Relaxed structures: Fm-3m CaO(100) on R-3m RbTmO2(10-11)

8 cells of CaO(100) on 4 of RbTmO2(10-11), with [01-1] along [01-1-1]; the film is strained by −0.4% and −2.8% in the plane and +1.0% along its normal. The learned potential PET-MAD placed the film on the substrate, for up to three pairs of terminations. DFT then relaxed up to 6 Å on each side of the interface, with the rest of the substrate held and the rest of the film rigid, and the same atoms of each slab alone.

The interface (64 Ca, 120 O, 28 Rb and 28 Tm atoms), relaxed in r2SCAN+rVV10:
240
Lattice="-1.7016 6.5347 0 -11.9115 -6.5347 0 0 0 53.76" pbc="T T F"
Rb -11.909 -2.048 6.527
Rb -5.103 -2.048 6.527
O -10.269 -0.777 8.194
O -3.463 -0.777 8.194
O -6.746 -0.744 8.163
O -1.641 5.791 8.163
Tm -8.512 0.233 9.066
Tm -1.705 0.233 9.066
Tm -11.908 0.336 9.142
Tm -5.102 0.336 9.142
O -11.939 -4.885 9.843
O -6.834 1.65 9.843
O -10.183 1.633 9.857
O -3.376 1.633 9.857
Rb -6.814 -2.726 10.195
Rb -1.709 3.808 10.195
Rb -10.204 -2.715 10.251
Rb -5.099 3.819 10.251
O -8.505 -0.485 11.149
O -1.698 -0.485 11.149
O -11.914 -0.461 11.18
O -5.107 -0.461 11.18
Tm -11.92 -5.675 11.986
Tm -10.202 0.857 11.99
Tm -6.815 0.859 11.986
Tm -3.395 0.857 11.99
O -10.211 -4.415 12.799
O -8.508 2.122 12.808
O -5.106 2.119 12.799
O -1.702 2.122 12.808
Rb -11.911 -2.216 13.493
Rb -8.508 -2.216 13.493
Rb -5.105 -2.216 13.493
Rb -3.403 4.319 13.493
O -11.911 -6.519 14.147
O -10.21 0.015 14.147
O -6.806 0.015 14.147
O -3.403 0.015 14.147
Tm -10.21 -5.261 14.95
Tm -8.508 1.273 14.95
Tm -5.105 1.273 14.95
Tm -1.702 1.273 14.95
O -11.911 -4.003 15.752
O -8.508 -4.003 15.752
O -6.806 2.532 15.752
O -3.403 2.532 15.752
Rb -10.21 -1.772 16.406
Rb -6.806 -1.772 16.406
Rb -3.403 -1.772 16.406
Rb -1.702 4.762 16.406
O -11.911 0.458 17.061
O -8.508 0.458 17.061
O -5.105 0.458 17.061
O -1.702 0.458 17.061
Tm -11.911 -4.818 17.863
Tm -10.21 1.716 17.863
Tm -6.806 1.716 17.863
Tm -3.403 1.716 17.863
O -10.21 -3.56 18.666
O -6.806 -3.56 18.666
O -5.105 2.975 18.666
O -1.702 2.975 18.666
Rb -11.911 -1.329 19.32
Rb -8.508 -1.329 19.32
Rb -5.105 -1.329 19.32
Rb -3.403 5.205 19.32
O -11.911 -5.633 19.975
O -10.21 0.901 19.975
O -6.806 0.901 19.975
O -3.403 0.901 19.975
Tm -10.21 -4.375 20.777
Tm -8.508 2.16 20.777
Tm -5.105 2.16 20.777
Tm -1.702 2.16 20.777
O -11.911 -3.117 21.579
O -8.508 -3.117 21.579
O -6.806 3.418 21.579
O -3.403 3.418 21.579
Rb -10.21 -0.886 22.234
Rb -6.806 -0.886 22.234
Rb -3.403 -0.886 22.234
Rb -1.702 5.648 22.234
O -10.211 -5.181 22.893
O -5.1 1.337 22.877
O -1.693 1.343 22.886
O -8.52 1.358 22.866
Tm -11.919 -3.939 23.69
Tm -8.516 -3.947 23.671
Tm -6.804 2.58 23.663
Tm -3.389 2.565 23.69
O -10.224 -2.65 24.47
O -6.786 -2.654 24.461
O -5.095 3.832 24.539
O -1.717 3.856 24.533
Rb -8.457 -0.388 25.103
Rb -5.165 -0.435 25.179
Rb -11.973 -0.36 25.301
Rb -1.602 -0.415 25.321
O -6.837 1.742 25.692
O -11.908 -4.692 25.796
O -3.372 1.696 25.759
O -10.214 1.821 25.793
Tm -10.217 -3.335 26.507
Tm -6.811 -3.347 26.49
Tm -5.106 2.94 26.506
Tm -1.683 3.134 26.578
O -8.511 -2.224 27.169
O -11.913 -2.254 27.372
O -5.055 -2.61 27.501
O -3.471 4.011 27.46
Rb -9.915 0.013 27.836
Rb -3.532 -0.418 27.884
Ca -12.198 -1.947 29.856
Ca -3.464 3.842 29.932
Ca -6.686 3.081 29.988
O -7.898 0.942 30.146
O -4.658 1.739 30.087
O -10.176 -3.167 30.248
O -11.029 0.132 30.215
O -1.46 2.58 30.15
O -2.326 5.885 30.231
Ca -11.355 -5.191 30.252
Ca -8.156 -4.325 30.344
O -3.794 -1.434 30.295
Ca -8.956 -1.197 30.336
Ca -5.869 -0.267 30.277
O -6.983 -2.328 30.372
Ca -2.587 0.603 30.437
O -11.358 -5.176 32.589
O -8.165 -4.365 32.629
Ca -10.217 -3.131 32.629
O -12.194 -1.909 32.646
Ca -3.784 -1.52 32.607
O -9.003 -1.092 32.62
O -5.826 -0.245 32.599
Ca -11.052 0.103 32.604
O -2.626 0.572 32.649
Ca -7.833 0.976 32.616
Ca -4.664 1.817 32.591
Ca -1.457 2.644 32.605
O -6.664 2.989 32.614
O -3.477 3.806 32.611
Ca -2.287 5.812 32.594
Ca -6.952 -2.322 32.664
Ca -11.349 -5.169 35.025
Ca -8.158 -4.353 35.025
O -10.179 -3.127 35.025
O -6.989 -2.311 35.025
Ca -12.2 -1.902 35.025
O -3.798 -1.494 35.025
Ca -9.009 -1.085 35.025
Ca -5.819 -0.268 35.025
O -11.03 0.14 35.025
Ca -2.628 0.548 35.025
O -7.839 0.957 35.025
O -4.649 1.774 35.025
O -1.458 2.59 35.025
Ca -6.67 2.999 35.025
Ca -3.479 3.816 35.025
O -2.309 5.858 35.025
O -11.349 -5.169 37.445
O -8.158 -4.353 37.445
Ca -10.179 -3.127 37.445
Ca -6.989 -2.311 37.445
O -12.2 -1.902 37.445
Ca -3.798 -1.494 37.445
O -9.009 -1.085 37.445
O -5.819 -0.268 37.445
Ca -11.03 0.14 37.445
O -2.628 0.548 37.445
Ca -7.839 0.957 37.445
Ca -4.649 1.774 37.445
Ca -1.458 2.59 37.445
O -6.67 2.999 37.445
O -3.479 3.816 37.445
Ca -2.309 5.858 37.445
Ca -11.349 -5.169 39.866
Ca -8.158 -4.353 39.866
O -10.179 -3.127 39.866
O -6.989 -2.311 39.866
Ca -12.2 -1.902 39.866
O -3.798 -1.494 39.866
Ca -9.009 -1.085 39.866
Ca -5.819 -0.268 39.866
O -11.03 0.14 39.866
Ca -2.628 0.548 39.866
O -7.839 0.957 39.866
O -4.649 1.774 39.866
O -1.458 2.59 39.866
Ca -6.67 2.999 39.866
Ca -3.479 3.816 39.866
O -2.309 5.858 39.866
O -11.349 -5.169 42.287
O -8.158 -4.353 42.287
Ca -10.179 -3.127 42.287
Ca -6.989 -2.311 42.287
O -12.2 -1.902 42.287
Ca -3.798 -1.494 42.287
O -9.009 -1.085 42.287
O -5.819 -0.268 42.287
Ca -11.03 0.14 42.287
O -2.628 0.548 42.287
Ca -7.839 0.957 42.287
Ca -4.649 1.774 42.287
Ca -1.458 2.59 42.287
O -6.67 2.999 42.287
O -3.479 3.816 42.287
Ca -2.309 5.858 42.287
Ca -11.348 -5.171 44.695
Ca -8.157 -4.354 44.695
O -10.179 -3.127 44.683
O -6.988 -2.31 44.683
Ca -12.198 -1.903 44.695
O -3.798 -1.493 44.683
Ca -9.008 -1.087 44.695
Ca -5.817 -0.27 44.695
O -11.03 0.14 44.683
Ca -2.627 0.547 44.695
O -7.839 0.957 44.683
O -4.649 1.774 44.683
O -1.458 2.591 44.683
Ca -6.668 2.998 44.695
Ca -3.477 3.814 44.695
O -2.309 5.858 44.683
O -11.348 -5.172 47.049
O -8.158 -4.355 47.049
O -12.199 -1.904 47.049
O -9.008 -1.088 47.049
O -5.818 -0.271 47.049
O -2.627 0.546 47.049
O -6.669 2.997 47.049
O -3.478 3.813 47.049
Ca -10.177 -3.13 47.085
Ca -6.986 -2.313 47.085
Ca -3.796 -1.496 47.085
Ca -11.028 0.137 47.085
Ca -7.837 0.954 47.085
Ca -4.646 1.771 47.085
Ca -1.456 2.588 47.085
Ca -2.307 5.855 47.085

The strained slab of Fm-3m CaO(100) alone (64 Ca and 64 O atoms), relaxed in r2SCAN+rVV10:
128
Lattice="-1.7016 6.5347 0 -11.9115 -6.5347 0 0 0 30.24" pbc="T T F"
Ca -11.342 -5.143 6.701
Ca -8.152 -4.326 6.701
O -10.173 -3.101 6.725
O -6.982 -2.284 6.725
Ca -12.193 -1.876 6.701
O -3.792 -1.467 6.725
Ca -9.003 -1.059 6.701
Ca -5.812 -0.242 6.701
O -11.024 0.166 6.725
Ca -2.622 0.575 6.701
O -7.833 0.983 6.725
O -4.643 1.8 6.725
O -1.452 2.617 6.725
Ca -6.663 3.025 6.701
Ca -3.472 3.842 6.701
O -2.303 5.884 6.725
O -11.343 -5.143 9.073
O -8.152 -4.326 9.073
Ca -10.173 -3.101 9.084
Ca -6.982 -2.284 9.084
O -12.194 -1.875 9.073
Ca -3.792 -1.467 9.084
O -9.003 -1.059 9.073
O -5.813 -0.242 9.073
Ca -11.024 0.166 9.084
O -2.622 0.575 9.073
Ca -7.833 0.983 9.084
Ca -4.643 1.8 9.084
Ca -1.452 2.617 9.084
O -6.663 3.026 9.073
O -3.473 3.842 9.073
Ca -2.303 5.884 9.084
Ca -11.343 -5.142 11.489
Ca -8.153 -4.325 11.489
O -10.173 -3.1 11.489
O -6.983 -2.283 11.489
Ca -12.194 -1.875 11.489
O -3.792 -1.466 11.489
Ca -9.003 -1.058 11.489
Ca -5.813 -0.241 11.489
O -11.024 0.167 11.489
Ca -2.622 0.575 11.489
O -7.833 0.984 11.489
O -4.643 1.801 11.489
O -1.452 2.618 11.489
Ca -6.664 3.026 11.489
Ca -3.473 3.843 11.489
O -2.303 5.885 11.489
O -11.343 -5.142 13.91
O -8.153 -4.325 13.91
Ca -10.173 -3.1 13.91
Ca -6.983 -2.283 13.91
O -12.194 -1.875 13.91
Ca -3.792 -1.466 13.91
O -9.003 -1.058 13.91
O -5.813 -0.241 13.91
Ca -11.024 0.167 13.91
O -2.622 0.575 13.91
Ca -7.833 0.984 13.91
Ca -4.643 1.801 13.91
Ca -1.452 2.618 13.91
O -6.664 3.026 13.91
O -3.473 3.843 13.91
Ca -2.303 5.885 13.91
Ca -11.343 -5.142 16.331
Ca -8.153 -4.325 16.331
O -10.173 -3.1 16.331
O -6.983 -2.283 16.331
Ca -12.194 -1.875 16.331
O -3.792 -1.466 16.331
Ca -9.003 -1.058 16.331
Ca -5.813 -0.241 16.331
O -11.024 0.167 16.331
Ca -2.622 0.575 16.331
O -7.833 0.984 16.331
O -4.643 1.801 16.331
O -1.452 2.618 16.331
Ca -6.664 3.026 16.331
Ca -3.473 3.843 16.331
O -2.303 5.885 16.331
O -11.343 -5.142 18.752
O -8.153 -4.325 18.752
Ca -10.173 -3.1 18.752
Ca -6.983 -2.283 18.752
O -12.194 -1.875 18.752
Ca -3.792 -1.466 18.752
O -9.003 -1.058 18.752
O -5.813 -0.241 18.752
Ca -11.024 0.167 18.752
O -2.622 0.575 18.752
Ca -7.833 0.984 18.752
Ca -4.643 1.801 18.752
Ca -1.452 2.618 18.752
O -6.664 3.026 18.752
O -3.473 3.843 18.752
Ca -2.303 5.885 18.752
O -10.173 -3.1 21.147
O -6.982 -2.283 21.147
O -3.792 -1.466 21.147
O -11.024 0.167 21.147
O -7.833 0.984 21.147
O -4.643 1.801 21.147
O -1.452 2.618 21.147
O -2.303 5.885 21.147
Ca -11.342 -5.143 21.16
Ca -8.151 -4.327 21.16
Ca -12.192 -1.876 21.16
Ca -9.002 -1.059 21.16
Ca -5.811 -0.242 21.16
Ca -2.621 0.574 21.16
Ca -6.662 3.025 21.16
Ca -3.472 3.842 21.16
O -11.342 -5.145 23.513
O -8.152 -4.328 23.513
Ca -10.171 -3.103 23.549
Ca -6.98 -2.286 23.549
O -12.193 -1.877 23.513
Ca -3.79 -1.469 23.549
O -9.003 -1.06 23.513
O -5.812 -0.244 23.513
Ca -11.022 0.164 23.549
O -2.621 0.573 23.513
Ca -7.831 0.981 23.549
Ca -4.641 1.798 23.549
Ca -1.45 2.615 23.549
O -6.663 3.024 23.513
O -3.472 3.841 23.513
Ca -2.301 5.882 23.549
